Relaxed point defects in V3SiC2 (P63/mmc)

Each is one defect in a periodic cell, named by the atoms that it adds and removes. Nearby atoms may have rearranged, and its site needn't be the most stable one. Unless it was free, the lattice is the bulk crystal's, which may come from another functional.

O in place of one C atom (C35OSi18V54, net moment 2.1 μB), relaxed in r2SCAN:
108
Lattice="-8.7641 0 0 4.382 -7.5899 0 0 0 16.9503" pbc="T T T"
V -1.463 -7.589 0.005
V 1.463 -7.589 0.005
V -2.917 -5.057 0.003
V 0 -5.06 0.002
V 2.917 -5.057 0.003
V -4.382 -2.533 0.005
V -1.461 -2.53 0.002
V 1.461 -2.53 0.002
V 0 -0.005 0.003
C -2.918 -6.748 1.226
C 0 -6.742 1.228
C 2.918 -6.748 1.226
C -4.382 -4.213 1.226
C -1.464 -4.219 1.226
C 1.464 -4.219 1.226
C -5.847 -1.689 1.228
C -2.917 -1.689 1.228
C 0 -1.682 1.226
V -4.382 -5.903 2.286
V -1.461 -5.903 2.309
V 1.461 -5.903 2.309
V -5.842 -3.374 2.309
V -2.922 -3.374 2.309
V 0 -3.373 2.284
V -7.304 -0.843 2.309
V -4.382 -0.843 2.286
V -1.46 -0.843 2.309
Si -4.382 -7.555 4.235
Si -5.813 -5.077 4.235
Si -2.951 -5.077 4.235
Si 0 -5.023 4.232
Si -4.382 -2.495 4.234
Si -1.428 -2.549 4.232
Si 1.428 -2.549 4.232
Si -5.812 -0.018 4.234
Si -2.952 -0.018 4.234
V -1.458 -5.914 6.147
V 1.458 -5.914 6.147
V -5.835 -3.365 6.147
V -2.929 -3.365 6.147
V -7.292 -0.84 6.147
V -1.472 -0.84 6.147
V -4.382 -5.903 6.214
V 0 -3.373 6.198
V -4.382 -0.843 6.179
C 0 -6.741 7.245
C -1.462 -4.218 7.243
C 1.462 -4.218 7.243
C -5.847 -1.689 7.245
C -2.917 -1.689 7.245
C 0 -1.685 7.243
C -2.925 -6.745 7.26
C 2.925 -6.745 7.26
C -4.382 -4.22 7.26
V -2.834 -5.009 8.406
V 2.834 -5.009 8.406
V 0 -0.101 8.406
V -1.475 -7.581 8.461
V 1.475 -7.581 8.461
V 0 -5.066 8.484
V -7.298 -2.527 8.484
V -4.382 -2.547 8.461
V -1.466 -2.527 8.484
C -1.465 -5.893 9.685
C 1.465 -5.893 9.685
C -5.849 -3.382 9.685
C -2.915 -3.382 9.685
C 0 -3.373 9.702
C -7.314 -0.844 9.685
C -4.382 -0.843 9.683
C -1.45 -0.844 9.685
O -4.382 -5.903 9.769
V -2.859 -6.782 10.829
V 0 -6.758 10.767
V 2.859 -6.782 10.829
V -1.459 -4.216 10.776
V 1.459 -4.216 10.776
V -4.382 -4.145 10.829
V -5.833 -1.681 10.767
V -2.931 -1.681 10.767
V 0 -1.689 10.776
Si -4.382 -7.568 12.731
Si -5.823 -5.071 12.731
Si -2.941 -5.071 12.731
Si 0 -5.086 12.714
Si -7.281 -2.517 12.714
Si -4.382 -2.512 12.722
Si -1.483 -2.517 12.714
Si -5.827 -0.009 12.722
Si -2.937 -0.009 12.722
V -1.459 -4.216 14.649
V 1.459 -4.216 14.649
V 0 -1.688 14.649
V -2.92 -6.748 14.659
V 0 -6.747 14.667
V 2.92 -6.748 14.659
V -4.382 -4.215 14.659
V -5.842 -1.686 14.667
V -2.922 -1.686 14.667
C -4.382 -5.903 15.73
C -1.46 -5.899 15.732
C 1.46 -5.899 15.732
C -5.847 -3.375 15.732
C -2.917 -3.375 15.732
C 0 -3.373 15.724
C -7.307 -0.846 15.732
C -4.382 -0.843 15.734
C -1.457 -0.846 15.732

As in place of one C atom (AsC35Si18V54), relaxed in r2SCAN:
108
Lattice="-8.7641 0 0 4.382 -7.5899 0 0 0 16.9503" pbc="T T T"
V -1.474 -7.582 0.019
V 1.474 -7.582 0.019
V 0 -5.05 0.011
V -4.382 -2.546 0.019
V -1.452 -2.535 0.011
V 1.452 -2.535 0.011
C -2.926 -6.744 1.215
C 0 -6.74 1.237
C 2.926 -6.744 1.215
C -4.382 -4.222 1.215
C -1.462 -4.218 1.224
C 1.462 -4.218 1.224
C -5.848 -1.69 1.237
C -2.916 -1.69 1.237
C 0 -1.685 1.224
V -4.382 -5.903 2.27
V -1.466 -5.901 2.303
V 1.466 -5.901 2.303
V -5.842 -3.379 2.303
V -2.922 -3.379 2.303
V 0 -3.373 2.312
V -7.308 -0.84 2.303
V -4.382 -0.843 2.302
V -1.456 -0.84 2.303
Si -4.382 -7.56 4.223
Si -5.817 -5.075 4.223
Si -2.947 -5.075 4.223
Si 0 -5.067 4.222
Si -7.297 -2.526 4.222
Si -4.382 -2.516 4.225
Si -1.467 -2.526 4.222
Si -5.831 -0.007 4.225
Si -2.933 -0.007 4.225
V -1.462 -5.913 6.141
V 1.462 -5.913 6.141
V -5.834 -3.37 6.141
V -2.931 -3.37 6.141
V 0 -3.373 6.13
V -7.296 -0.837 6.141
V -1.468 -0.837 6.141
V -4.382 -5.903 6.19
V -4.382 -0.843 6.157
C -2.922 -6.746 7.243
C 0 -6.74 7.224
C 2.922 -6.746 7.243
C -4.382 -4.218 7.243
C -1.449 -4.21 7.211
C 1.449 -4.21 7.211
C -5.848 -1.69 7.224
C -2.916 -1.69 7.224
C 0 -1.7 7.211
V -1.469 -7.585 8.427
V 1.469 -7.585 8.427
V -2.848 -5.018 8.402
V 2.848 -5.018 8.402
V -4.382 -2.54 8.427
V 0 -0.084 8.402
V 0 -5.059 8.462
V -1.46 -2.531 8.462
V 1.46 -2.531 8.462
C -4.382 -0.843 9.637
C -1.453 -5.892 9.671
C 1.453 -5.892 9.671
C -5.856 -3.372 9.671
C -2.908 -3.372 9.671
C 0 -3.373 9.687
C -7.309 -0.855 9.671
C -1.455 -0.855 9.671
As -4.382 -5.903 10.082
V 0 -6.783 10.741
V -5.812 -1.669 10.741
V -2.952 -1.669 10.741
V -1.451 -4.211 10.773
V 1.451 -4.211 10.773
V 0 -1.698 10.773
V -2.549 -6.962 10.977
V 2.549 -6.962 10.977
V -4.382 -3.786 10.977
Si 0 -5.142 12.718
Si -2.895 -5.045 12.688
Si 2.895 -5.045 12.688
Si -7.232 -2.489 12.718
Si -1.532 -2.489 12.718
Si 0 -0.031 12.688
Si -4.382 -2.333 12.806
Si -5.672 -0.099 12.806
Si -3.092 -0.099 12.806
V -2.904 -6.756 14.586
V 2.904 -6.756 14.586
V -4.382 -4.197 14.586
V 0 -6.75 14.741
V -1.458 -4.215 14.653
V 1.458 -4.215 14.653
V -5.84 -1.685 14.741
V -2.924 -1.685 14.741
V 0 -1.69 14.653
C -4.382 -5.903 15.668
C -1.475 -5.895 15.731
C 1.475 -5.895 15.731
C -5.842 -3.39 15.731
C -2.922 -3.39 15.731
C 0 -3.373 15.732
C -7.318 -0.835 15.731
C -1.446 -0.835 15.731
C -4.382 -0.843 15.787
V -4.382 -7.588 16.927
V -5.841 -5.061 16.927
V -2.923 -5.061 16.927

P in place of one C atom (C35PSi18V54), relaxed in r2SCAN:
108
Lattice="-8.7641 0 0 4.382 -7.5899 0 0 0 16.9503" pbc="T T T"
V -1.468 -7.583 0.009
V 1.473 -7.583 0.009
V 0.002 -5.055 0.018
V -4.38 -2.54 0.009
V -1.455 -2.53 0.018
V 1.46 -2.53 0.018
C -2.922 -6.744 1.218
C 0.002 -6.742 1.233
C 2.927 -6.744 1.218
C -4.38 -4.219 1.218
C -1.461 -4.217 1.23
C 1.466 -4.217 1.23
C -5.843 -1.687 1.233
C -2.916 -1.687 1.233
C 0.002 -1.682 1.23
V -4.38 -5.902 2.279
V -1.462 -5.902 2.303
V 1.467 -5.902 2.302
V -5.838 -3.375 2.302
V -2.921 -3.375 2.303
V 0.003 -3.372 2.314
V -7.303 -0.838 2.302
V -4.38 -0.842 2.293
V -1.457 -0.838 2.302
Si -4.38 -7.567 4.226
Si -5.821 -5.07 4.226
Si -2.939 -5.07 4.226
Si 0.003 -5.069 4.223
Si -7.292 -2.524 4.223
Si -4.38 -2.508 4.227
Si -1.467 -2.524 4.223
Si -5.823 -0.009 4.227
Si -2.936 -0.009 4.227
V -1.457 -5.912 6.145
V 1.462 -5.911 6.145
V -5.833 -3.366 6.145
V -2.927 -3.366 6.145
V 0.002 -3.372 6.126
V -7.293 -0.838 6.145
V -1.467 -0.838 6.145
V -4.38 -5.902 6.183
V -4.38 -0.842 6.17
C -2.917 -6.747 7.244
C 0.002 -6.743 7.234
C 2.921 -6.747 7.244
C -4.38 -4.212 7.244
C -1.441 -4.205 7.208
C 1.446 -4.205 7.208
C -5.843 -1.687 7.234
C -2.917 -1.687 7.234
C 0.002 -1.705 7.208
V -2.837 -5.011 8.4
V 2.841 -5.011 8.401
V 0.002 -0.093 8.401
V -1.468 -7.583 8.454
V 1.472 -7.583 8.454
V 0.002 -5.061 8.458
V -7.3 -2.528 8.459
V -4.38 -2.54 8.454
V -1.46 -2.528 8.458
C -1.453 -5.9 9.69
C 1.457 -5.9 9.69
C -5.845 -3.369 9.691
C -2.914 -3.368 9.69
C 0.002 -3.372 9.676
C -7.301 -0.848 9.691
C -4.38 -0.842 9.671
C -1.459 -0.849 9.69
P -4.379 -5.902 9.862
V 0.002 -6.765 10.759
V -1.444 -4.207 10.756
V 1.449 -4.207 10.757
V -5.824 -1.676 10.759
V -2.936 -1.676 10.759
V 0.002 -1.702 10.757
V -2.715 -6.862 10.955
V 2.721 -6.863 10.953
V -4.379 -3.98 10.955
Si 0.001 -5.079 12.727
Si -2.835 -5.01 12.73
Si 2.84 -5.011 12.73
Si -7.282 -2.517 12.727
Si -1.477 -2.52 12.727
Si 0.002 -0.095 12.73
Si -4.38 -2.391 12.764
Si -5.721 -0.068 12.764
Si -3.038 -0.067 12.763
V -2.906 -6.752 14.602
V 2.911 -6.753 14.603
V -4.38 -4.201 14.602
V 0.002 -6.746 14.704
V -1.449 -4.21 14.679
V 1.454 -4.21 14.678
V -5.84 -1.685 14.704
V -2.919 -1.685 14.704
V 0.002 -1.696 14.678
C -4.379 -5.902 15.686
C -1.467 -5.9 15.733
C 1.472 -5.9 15.733
C -5.837 -3.381 15.733
C -2.922 -3.381 15.733
C -7.307 -0.835 15.733
C -1.452 -0.835 15.733
C 0.003 -3.372 15.754
C -4.38 -0.842 15.76
V -4.38 -7.584 16.937
V -5.836 -5.061 16.937
V -2.923 -5.061 16.937

Se in place of one C atom (C35SeSi18V54), relaxed in r2SCAN:
108
Lattice="-8.7641 0 0 4.382 -7.5899 0 0 0 16.9503" pbc="T T T"
V -1.472 -7.581 0.022
V 1.477 -7.581 0.022
V 0.002 -5.049 0.013
V -4.38 -2.544 0.022
V -1.45 -2.534 0.013
V 1.454 -2.534 0.013
C -2.924 -6.742 1.218
C 0.002 -6.739 1.238
C 2.929 -6.742 1.218
C -4.38 -4.221 1.218
C -1.461 -4.217 1.224
C 1.466 -4.217 1.224
C -5.846 -1.688 1.238
C -2.914 -1.688 1.238
C 0.002 -1.682 1.224
V -4.38 -5.902 2.277
V -1.463 -5.9 2.304
V 1.468 -5.899 2.304
V -5.84 -3.377 2.304
V -2.919 -3.377 2.304
V 0.002 -3.372 2.307
V -7.305 -0.839 2.304
V -4.38 -0.842 2.303
V -1.454 -0.839 2.304
Si -4.38 -7.569 4.221
Si -5.823 -5.068 4.221
Si -2.937 -5.069 4.221
Si 0.003 -5.057 4.218
Si -7.302 -2.529 4.218
Si -4.38 -2.513 4.223
Si -1.457 -2.529 4.218
Si -5.827 -0.007 4.223
Si -2.932 -0.006 4.223
V -1.458 -5.911 6.136
V 1.463 -5.911 6.136
V -5.833 -3.367 6.136
V -2.927 -3.367 6.136
V 0.003 -3.372 6.144
V -7.293 -0.838 6.136
V -1.467 -0.838 6.136
V -4.38 -5.902 6.175
V -4.38 -0.842 6.156
C -2.92 -6.745 7.235
C 0.002 -6.739 7.225
C 2.925 -6.745 7.235
C -4.38 -4.216 7.235
C -1.442 -4.206 7.208
C 1.447 -4.206 7.209
C -5.846 -1.688 7.225
C -2.914 -1.688 7.225
C 0.002 -1.704 7.209
V -1.471 -7.581 8.427
V 1.475 -7.582 8.427
V -2.829 -5.007 8.366
V 2.834 -5.007 8.368
V -4.38 -2.543 8.427
V 0.002 -0.102 8.368
V 0.002 -5.062 8.468
V -7.298 -2.527 8.468
V -1.461 -2.527 8.468
C -4.38 -0.842 9.636
C -1.458 -5.888 9.668
C 1.462 -5.888 9.668
C -5.853 -3.379 9.668
C -2.907 -3.379 9.668
C 0.002 -3.372 9.691
C -7.313 -0.849 9.668
C -1.447 -0.85 9.668
Se -4.379 -5.902 10.082
V 0.002 -6.788 10.751
V -1.451 -4.211 10.771
V 1.455 -4.211 10.772
V -5.804 -1.664 10.751
V -2.956 -1.664 10.751
V 0.002 -1.694 10.772
V -2.53 -6.97 10.997
V 2.536 -6.969 10.996
V -4.379 -3.766 10.997
Si 0.002 -5.142 12.72
Si -2.888 -5.04 12.694
Si 2.892 -5.04 12.694
Si -7.229 -2.487 12.72
Si -1.531 -2.487 12.72
Si 0.003 -0.035 12.694
Si -4.38 -2.327 12.817
Si -5.665 -0.1 12.817
Si -3.094 -0.1 12.817
V -2.901 -6.756 14.592
V 2.906 -6.756 14.592
V -4.38 -4.195 14.592
V 0.002 -6.748 14.746
V -1.456 -4.214 14.658
V 1.46 -4.214 14.657
V -5.838 -1.684 14.746
V -2.921 -1.684 14.746
V 0.002 -1.689 14.657
C -4.38 -5.902 15.67
C -1.474 -5.893 15.735
C 1.478 -5.893 15.735
C -5.84 -3.39 15.735
C -2.919 -3.39 15.735
C 0.002 -3.372 15.736
C -7.316 -0.833 15.735
C -1.443 -0.833 15.735
C -4.38 -0.842 15.791
V -4.38 -7.585 16.931
V -5.837 -5.06 16.931
V -2.922 -5.06 16.931

F in place of one C atom (C35FSi18V54, net moment 1.4 μB), relaxed in r2SCAN:
108
Lattice="-8.7641 0 0 4.382 -7.5899 0 0 0 16.9503" pbc="T T T"
V -1.472 -7.583 0.013
V 1.472 -7.583 0.013
V 0 -5.055 0.005
V -4.382 -2.543 0.013
V -1.457 -2.532 0.005
V 1.457 -2.532 0.005
C -2.92 -6.747 1.221
C 0 -6.737 1.231
C 2.92 -6.747 1.221
C -4.382 -4.215 1.221
C -1.467 -4.22 1.222
C 1.467 -4.22 1.222
C -5.851 -1.692 1.231
C -2.913 -1.692 1.231
C 0 -1.68 1.222
V -4.382 -5.903 2.269
V -1.463 -5.901 2.312
V 1.463 -5.901 2.312
V -5.843 -3.377 2.312
V -2.921 -3.377 2.312
V 0 -3.373 2.284
V -7.306 -0.842 2.312
V -4.382 -0.843 2.279
V -1.458 -0.842 2.312
Si -4.382 -7.534 4.229
Si -5.794 -5.088 4.229
Si -2.97 -5.088 4.229
Si 0 -5.011 4.225
Si -1.419 -2.554 4.225
Si 1.419 -2.554 4.225
Si -4.382 -2.472 4.229
Si -5.793 -0.029 4.229
Si -2.971 -0.029 4.229
V -1.455 -5.923 6.126
V 1.455 -5.923 6.126
V -5.829 -3.358 6.126
V -2.935 -3.358 6.126
V -7.284 -0.839 6.126
V -1.48 -0.839 6.126
V -4.382 -5.903 6.228
V 0 -3.373 6.182
V -4.382 -0.843 6.19
C 0 -6.739 7.24
C -1.461 -4.217 7.23
C 1.461 -4.217 7.23
C -5.849 -1.691 7.24
C -2.915 -1.691 7.24
C 0 -1.686 7.23
C -2.925 -6.744 7.255
C 2.925 -6.744 7.255
C -4.382 -4.221 7.255
V -2.795 -4.987 8.356
V 2.795 -4.987 8.356
V 0 -0.146 8.356
V -1.494 -7.571 8.451
V 1.494 -7.571 8.451
V 0 -5.071 8.481
V -4.382 -2.569 8.451
V -7.294 -2.524 8.481
V -1.47 -2.524 8.481
C -1.491 -5.89 9.679
C 1.491 -5.89 9.679
C -5.839 -3.406 9.679
C -2.925 -3.406 9.679
C 0 -3.373 9.706
C -7.33 -0.824 9.679
C -4.382 -0.843 9.655
C -1.435 -0.824 9.679
F -4.382 -5.903 9.941
V 0 -6.771 10.744
V -5.821 -1.674 10.744
V -2.943 -1.674 10.744
V -1.47 -4.222 10.772
V 1.47 -4.222 10.772
V 0 -1.676 10.772
V -2.698 -6.876 10.959
V 2.698 -6.876 10.959
V -4.382 -3.959 10.959
Si -4.382 -7.582 12.717
Si -5.836 -5.064 12.717
Si -2.928 -5.064 12.717
Si 0 -5.129 12.713
Si -7.244 -2.496 12.713
Si -1.52 -2.496 12.713
Si -4.382 -2.385 12.756
Si -5.717 -0.072 12.756
Si -3.047 -0.072 12.756
V -2.908 -6.754 14.619
V 2.908 -6.754 14.619
V -4.382 -4.202 14.619
V -1.46 -4.216 14.647
V 1.46 -4.216 14.647
V 0 -1.687 14.647
V 0 -6.75 14.709
V -5.84 -1.685 14.709
V -2.924 -1.685 14.709
C -4.382 -5.903 15.696
C -1.469 -5.896 15.731
C 1.469 -5.896 15.731
C -5.845 -3.384 15.731
C -2.92 -3.384 15.731
C 0 -3.373 15.723
C -7.314 -0.839 15.731
C -1.45 -0.839 15.731
C -4.382 -0.843 15.765
V -2.92 -5.059 16.938
V 2.92 -5.059 16.938
V 0 -0.001 16.938

Cl in place of one C atom (C35ClSi18V54), relaxed in r2SCAN:
108
Lattice="-8.7641 0 0 4.382 -7.5899 0 0 0 16.9503" pbc="T T T"
V -1.473 -7.583 0.021
V 1.473 -7.583 0.021
V 0 -5.052 0.008
V -4.382 -2.544 0.021
V -1.453 -2.534 0.008
V 1.453 -2.534 0.008
C -2.925 -6.745 1.22
C 0 -6.74 1.238
C 2.925 -6.745 1.22
C -4.382 -4.22 1.22
C -1.465 -4.219 1.221
C 1.465 -4.219 1.221
C -5.848 -1.69 1.238
C -2.916 -1.69 1.238
C 0 -1.682 1.221
V -4.382 -5.903 2.276
V -1.465 -5.901 2.307
V 1.465 -5.901 2.307
V -5.843 -3.378 2.307
V -2.921 -3.378 2.307
V 0 -3.373 2.292
V -7.308 -0.841 2.307
V -4.382 -0.843 2.3
V -1.457 -0.841 2.307
Si -4.382 -7.561 4.222
Si -5.817 -5.075 4.222
Si -2.947 -5.075 4.222
Si 0 -5.035 4.216
Si -4.382 -2.508 4.224
Si -1.439 -2.542 4.216
Si 1.439 -2.542 4.216
Si -5.824 -0.011 4.224
Si -2.94 -0.011 4.224
V -1.456 -5.915 6.127
V 1.456 -5.915 6.127
V -5.835 -3.363 6.127
V -2.929 -3.363 6.127
V -7.291 -0.842 6.127
V -1.473 -0.842 6.127
V -4.382 -5.903 6.193
V 0 -3.373 6.166
V -4.382 -0.843 6.158
C -2.924 -6.745 7.239
C 0 -6.741 7.227
C 2.924 -6.745 7.239
C -4.382 -4.22 7.239
C -1.444 -4.207 7.211
C 1.444 -4.207 7.211
C -5.848 -1.69 7.227
C -2.916 -1.69 7.227
C 0 -1.706 7.211
V -2.796 -4.987 8.339
V 2.796 -4.987 8.339
V 0 -0.145 8.339
V -1.483 -7.577 8.432
V 1.483 -7.577 8.432
V -4.382 -2.556 8.432
V 0 -5.068 8.477
V -7.297 -2.526 8.477
V -1.468 -2.526 8.477
C -4.382 -0.843 9.636
C -1.476 -5.888 9.672
C 1.476 -5.888 9.672
C -5.848 -3.394 9.672
C -2.916 -3.394 9.672
C 0 -3.373 9.704
C -7.324 -0.837 9.672
C -1.44 -0.837 9.672
Cl -4.382 -5.903 10.022
V 0 -6.79 10.751
V -1.461 -4.217 10.775
V 1.461 -4.217 10.775
V -5.805 -1.665 10.751
V -2.959 -1.665 10.751
V 0 -1.686 10.775
V -2.566 -6.952 11.006
V 2.566 -6.952 11.006
V -4.382 -3.807 11.006
Si -2.916 -5.057 12.7
Si 0 -5.146 12.717
Si 2.916 -5.057 12.7
Si -7.229 -2.487 12.717
Si -1.535 -2.487 12.717
Si 0 -0.007 12.7
Si -4.382 -2.339 12.804
Si -5.677 -0.096 12.804
Si -3.087 -0.096 12.804
V -2.902 -6.758 14.604
V 2.902 -6.758 14.604
V -4.382 -4.195 14.604
V -1.46 -4.216 14.649
V 1.46 -4.216 14.649
V 0 -1.687 14.649
V 0 -6.75 14.739
V -5.84 -1.685 14.739
V -2.924 -1.685 14.739
C -4.382 -5.903 15.678
C -1.474 -5.895 15.734
C 1.474 -5.895 15.734
C -5.844 -3.389 15.734
C -2.92 -3.389 15.734
C 0 -3.373 15.728
C -7.318 -0.836 15.734
C -1.447 -0.836 15.734
C -4.382 -0.843 15.787
V 4.382 -7.589 16.934
V -2.922 -5.061 16.934
V 2.922 -5.061 16.934

N in place of one C atom (C35NSi18V54), relaxed in r2SCAN:
108
Lattice="-8.7641 0 0 4.382 -7.5899 0 0 0 16.9503" pbc="T T T"
V -2.92 -5.059 0.004
V 2.92 -5.059 0.004
V -4.382 -2.528 -0.001
V -5.841 -0.001 -0.001
V -2.923 -0.001 -0.001
V 0 -0.002 0.004
C -2.921 -6.747 1.227
C 0 -6.747 1.224
C 2.921 -6.747 1.227
C -4.382 -4.216 1.227
C -1.461 -4.217 1.225
C 1.461 -4.217 1.225
C -5.843 -1.687 1.224
C -2.921 -1.687 1.224
C 0 -1.687 1.225
V -4.382 -5.903 2.302
V -1.46 -5.903 2.3
V 1.46 -5.903 2.3
V -5.843 -3.373 2.3
V -2.921 -3.373 2.3
V 0 -3.373 2.295
V -7.303 -0.844 2.3
V -4.382 -0.843 2.297
V -1.461 -0.844 2.3
Si -2.92 -5.059 4.238
Si 0 -5.055 4.237
Si 2.92 -5.059 4.238
Si -4.382 -2.527 4.237
Si -1.456 -2.533 4.237
Si 1.456 -2.533 4.237
Si -5.84 -0.001 4.237
Si -2.924 -0.001 4.237
Si 0 -0.002 4.238
V -4.382 -5.903 6.178
V -1.46 -5.904 6.175
V 1.46 -5.904 6.175
V -5.842 -3.372 6.175
V -2.922 -3.372 6.175
V 0 -3.373 6.185
V -7.302 -0.844 6.175
V -4.382 -0.843 6.174
V -1.462 -0.844 6.175
C -2.923 -6.746 7.251
C 0 -6.746 7.251
C 2.923 -6.746 7.251
C -4.382 -4.218 7.251
C -1.461 -4.217 7.253
C 1.461 -4.217 7.253
C -5.843 -1.687 7.251
C -2.921 -1.687 7.251
C 0 -1.686 7.253
V -2.909 -5.053 8.468
V 0 -5.059 8.479
V 2.909 -5.053 8.468
V -4.382 -2.53 8.476
V -1.46 -2.53 8.479
V 1.46 -2.53 8.479
V -5.843 0 8.476
V -2.921 0 8.476
V 0 -0.014 8.468
N -4.382 -5.903 9.698
C -1.461 -5.901 9.7
C 1.461 -5.901 9.7
C -5.845 -3.375 9.7
C -2.919 -3.375 9.7
C 0 -3.373 9.704
C -7.305 -0.844 9.7
C -4.382 -0.843 9.702
C -1.459 -0.844 9.7
V -2.935 -6.739 10.76
V 0 -6.746 10.777
V 2.935 -6.739 10.76
V -4.382 -4.232 10.76
V -1.462 -4.217 10.78
V 1.462 -4.217 10.78
V -5.843 -1.687 10.777
V -2.921 -1.687 10.777
V 0 -1.685 10.78
Si -4.382 -7.571 12.714
Si -1.483 -7.577 12.711
Si 1.483 -7.577 12.711
Si -5.826 -5.07 12.714
Si -2.938 -5.07 12.714
Si 0 -5.06 12.713
Si -4.382 -2.556 12.711
Si -1.461 -2.53 12.713
Si 1.461 -2.53 12.713
V 0 -6.745 14.645
V -1.461 -4.217 14.647
V 1.461 -4.217 14.647
V -5.844 -1.687 14.645
V -2.92 -1.687 14.645
V 0 -1.686 14.647
V -2.923 -6.746 14.662
V 2.923 -6.746 14.662
V -4.382 -4.219 14.662
C -4.382 -5.903 15.733
C -1.459 -5.903 15.725
C 1.459 -5.903 15.725
C -5.844 -3.372 15.725
C -2.92 -3.372 15.725
C 0 -3.373 15.721
C -7.303 -0.845 15.725
C -4.382 -0.843 15.72
C -1.461 -0.845 15.725
V 0 -5.061 16.948
V -7.303 -2.53 16.948
V -1.461 -2.53 16.948

S in place of one C atom (C35SSi18V54, net moment 1.4 μB), relaxed in r2SCAN:
108
Lattice="-8.7641 0 0 4.382 -7.5899 0 0 0 16.9503" pbc="T T T"
V -1.473 -7.583 0.015
V 1.473 -7.583 0.015
V 0 -5.055 0.013
V -4.382 -2.544 0.015
V -1.457 -2.532 0.013
V 1.457 -2.532 0.013
C -2.924 -6.745 1.221
C 0 -6.74 1.235
C 2.924 -6.745 1.221
C -4.382 -4.219 1.221
C -1.466 -4.22 1.224
C 1.466 -4.22 1.224
C -5.848 -1.69 1.235
C -2.916 -1.69 1.235
C 0 -1.681 1.224
V -4.382 -5.903 2.279
V -1.464 -5.901 2.307
V 1.464 -5.901 2.307
V -5.843 -3.377 2.307
V -2.921 -3.377 2.307
V 0 -3.373 2.293
V -7.307 -0.841 2.307
V -4.382 -0.843 2.29
V -1.457 -0.841 2.307
Si -4.382 -7.564 4.223
Si -5.82 -5.073 4.223
Si -2.944 -5.073 4.223
Si 0 -5.037 4.22
Si -4.382 -2.498 4.226
Si -1.441 -2.541 4.22
Si 1.441 -2.541 4.22
Si -5.815 -0.016 4.226
Si -2.949 -0.016 4.226
V -1.459 -5.912 6.137
V 1.459 -5.912 6.137
V -5.836 -3.368 6.137
V -2.928 -3.368 6.137
V -7.295 -0.84 6.137
V -1.469 -0.84 6.137
V -4.382 -5.903 6.181
V 0 -3.373 6.158
V -4.382 -0.843 6.166
C -2.921 -6.747 7.239
C 0 -6.74 7.23
C 2.921 -6.747 7.239
C -4.382 -4.217 7.239
C -1.448 -4.21 7.214
C 1.448 -4.21 7.214
C -5.848 -1.69 7.23
C -2.916 -1.69 7.23
C 0 -1.701 7.214
V -1.474 -7.582 8.436
V 1.474 -7.582 8.436
V -2.834 -5.01 8.38
V 2.834 -5.01 8.38
V -4.382 -2.546 8.436
V 0 -0.101 8.38
V 0 -5.064 8.467
V -7.3 -2.528 8.467
V -1.464 -2.528 8.467
C -1.459 -5.891 9.673
C 1.459 -5.891 9.673
C -5.854 -3.377 9.673
C -2.91 -3.377 9.673
C 0 -3.373 9.685
C -7.313 -0.851 9.673
C -1.451 -0.851 9.673
C -4.382 -0.843 9.651
S -4.382 -5.903 9.953
V 0 -6.777 10.753
V -1.45 -4.21 10.766
V 1.45 -4.21 10.766
V -5.816 -1.671 10.753
V -2.948 -1.671 10.753
V 0 -1.699 10.766
V -2.639 -6.91 10.955
V 2.639 -6.91 10.955
V -4.382 -3.891 10.955
Si 0 -5.117 12.721
Si -2.875 -5.033 12.72
Si 2.875 -5.033 12.72
Si -7.254 -2.501 12.721
Si -1.51 -2.501 12.721
Si 0 -0.053 12.72
Si -4.382 -2.366 12.783
Si -5.701 -0.082 12.783
Si -3.064 -0.082 12.783
V -2.909 -6.754 14.607
V 2.909 -6.754 14.607
V -4.382 -4.202 14.607
V 0 -6.748 14.724
V -1.456 -4.214 14.664
V 1.456 -4.214 14.664
V -5.841 -1.686 14.724
V -2.923 -1.686 14.724
V 0 -1.692 14.664
C -4.382 -5.903 15.686
C -1.472 -5.897 15.735
C 1.472 -5.897 15.735
C -5.842 -3.386 15.735
C -2.922 -3.386 15.735
C 0 -3.373 15.74
C -7.314 -0.836 15.735
C -1.45 -0.836 15.735
C -4.382 -0.843 15.774
V -4.382 -7.587 16.938
V -5.84 -5.061 16.938
V -2.924 -5.061 16.938
